Relaxed structures: Im-3m Na(110) on Pna21 BiInO3(010)

4 cells of Na(110) on 1 of BiInO3(010), with [1-10] along [100]; the film is strained by +0.9% and −0.5% in the plane and +0.2% along its normal. The learned potential PET-MAD placed the film on the substrate, for up to three pairs of terminations. DFT then relaxed up to 6 Å on each side of the interface, with the rest of the substrate held and the rest of the film rigid, and the same atoms of each slab alone.

The interface (14 Bi, 14 In, 16 Na and 42 O atoms), relaxed in r2SCAN+rVV10:
86
Lattice="5.9716 0 0 0 8.3225 0 0 0 43.2" pbc="T T F"
O 4.521 7.03 6.986
O 4.237 1.939 7.13
O 5.772 4.326 7.505
Bi 3.586 3.946 7.689
Bi 3.062 8.303 7.655
In 0.149 6.371 8.049
In 0.108 2.243 8.101
O 2.163 6.227 8.645
O 0.465 0.245 8.684
O 1.917 2.888 8.908
O 4.623 3.124 9.576
O 3.402 0.262 9.833
O 5.121 6.324 9.957
In 2.985 2.256 10.646
In 3.037 6.462 10.587
Bi 5.676 0.025 10.727
Bi 0.399 4.254 10.706
O 2.676 4.474 11.344
O 0.992 2.202 11.551
O 1.297 7.114 11.748
O 4.215 7.118 12.366
O 3.966 2.22 12.563
O 5.694 4.45 12.817
Bi 2.635 0.013 13.468
In 5.971 2.306 13.462
Bi 3.336 4.175 13.453
In 0.001 6.467 13.458
O 0.278 0.289 14.104
O 2.005 6.381 14.358
O 1.757 2.957 14.554
O 4.743 2.957 15.175
O 4.991 6.381 15.372
O 3.264 0.289 15.627
Bi 5.621 0.013 16.262
In 2.985 2.306 16.268
Bi 0.35 4.175 16.277
In 2.987 6.467 16.271
O 2.708 4.45 16.913
O 0.981 2.22 17.167
O 1.229 7.118 17.364
O 4.215 7.118 17.985
O 3.966 2.22 18.181
O 5.694 4.45 18.436
Bi 2.635 0.013 19.086
In 5.971 2.306 19.081
Bi 3.336 4.175 19.072
In 0.001 6.467 19.077
O 0.278 0.289 19.722
O 2.005 6.381 19.976
O 1.757 2.957 20.173
O 4.733 2.967 20.808
O 5.015 6.358 20.987
O 3.319 0.287 21.222
In 2.993 6.443 21.844
In 2.981 2.28 21.876
Bi 0.309 4.196 21.892
Bi 5.598 8.278 21.94
O 2.692 4.429 22.506
O 0.991 2.21 22.711
O 1.325 7.121 23.051
O 4.152 7.081 23.519
O 3.921 2.241 23.875
O 5.637 4.421 24.014
In 0.034 2.329 24.589
Bi 3.163 4.154 24.618
Bi 2.35 8.077 24.681
In 5.504 6.429 25.113
O 0.198 0.336 25.171
O 1.672 2.97 25.783
O 1.776 6.411 25.872
Na 0.71 4.544 27.063
Na 3.072 2.104 27.312
Na 0.348 8.234 27.376
Na 3.369 6.258 27.494
Na 0.413 2.181 30.315
Na 3.407 0.092 30.444
Na 3.434 4.18 30.468
Na 0.444 6.283 30.5
Na 0.431 0.059 33.507
Na 3.417 2.14 33.507
Na 0.431 4.22 33.507
Na 3.417 6.301 33.507
Na 3.429 0.055 36.392
Na 0.443 2.136 36.392
Na 3.429 4.217 36.392
Na 0.443 6.297 36.392

The slab of Pna21 BiInO3(010) alone (14 Bi, 14 In and 42 O atoms), relaxed in r2SCAN+rVV10:
70
Lattice="5.9716 0 0 0 8.3225 0 0 0 32" pbc="T T F"
O 4.521 7.03 6.714
O 4.237 1.939 6.858
O 5.772 4.326 7.234
Bi 3.586 3.946 7.418
Bi 3.062 8.303 7.384
In 0.108 2.243 7.829
In 0.149 6.371 7.777
O 0.465 0.245 8.412
O 2.163 6.227 8.373
O 1.917 2.888 8.637
O 4.623 3.124 9.305
O 3.402 0.262 9.562
O 5.121 6.324 9.686
In 3.037 6.462 10.315
In 2.985 2.256 10.374
Bi 0.399 4.254 10.434
Bi 5.676 0.025 10.456
O 2.676 4.474 11.073
O 0.992 2.202 11.28
O 1.297 7.114 11.476
O 4.215 7.118 12.095
O 3.966 2.22 12.292
O 5.694 4.45 12.546
Bi 2.635 0.013 13.196
In 5.971 2.306 13.191
Bi 3.336 4.175 13.182
In 0.001 6.467 13.187
O 0.278 0.289 13.832
O 2.005 6.381 14.086
O 1.757 2.957 14.283
O 4.743 2.957 14.904
O 4.991 6.381 15.101
O 3.264 0.289 15.355
Bi 5.621 0.013 15.991
In 2.985 2.306 15.996
Bi 0.35 4.175 16.005
In 2.987 6.467 16
O 2.708 4.45 16.641
O 0.981 2.22 16.895
O 1.229 7.118 17.092
O 4.215 7.118 17.713
O 3.966 2.22 17.91
O 5.694 4.45 18.164
Bi 2.635 0.013 18.814
In 5.971 2.306 18.809
Bi 3.336 4.175 18.8
In 0.001 6.467 18.805
O 0.278 0.289 19.45
O 2.005 6.381 19.705
O 1.757 2.957 19.901
O 4.675 2.952 20.526
O 4.98 6.371 20.72
O 3.293 0.31 20.924
Bi 5.567 0.098 21.548
Bi 0.283 4.183 21.546
In 2.984 6.423 21.621
In 2.93 2.302 21.681
O 0.86 2.162 22.319
O 2.574 4.429 22.437
O 1.341 7.287 22.689
O 4.051 7.049 23.356
O 3.814 2.066 23.614
O 5.515 4.412 23.586
In 5.827 2.208 24.215
In 5.863 6.409 24.16
Bi 2.901 4.155 24.606
Bi 2.386 8.106 24.573
O 0.211 0.167 24.78
O 1.736 6.102 25.131
O 1.443 2.888 25.283

The strained slab of Im-3m Na(110) alone (16 Na atoms), relaxed in r2SCAN+rVV10:
16
Lattice="5.9716 0 0 0 8.3225 0 0 0 22.4" pbc="T T F"
Na 0.455 0.051 6.744
Na 3.441 2.131 6.744
Na 0.455 4.212 6.744
Na 3.441 6.293 6.744
Na 3.43 0.053 9.712
Na 0.445 2.133 9.712
Na 3.43 4.214 9.712
Na 0.445 6.295 9.712
Na 0.443 0.055 12.662
Na 3.429 2.136 12.662
Na 0.443 4.216 12.662
Na 3.429 6.297 12.662
Na 3.441 0.051 15.547
Na 0.455 2.132 15.547
Na 3.441 4.213 15.547
Na 0.455 6.293 15.547
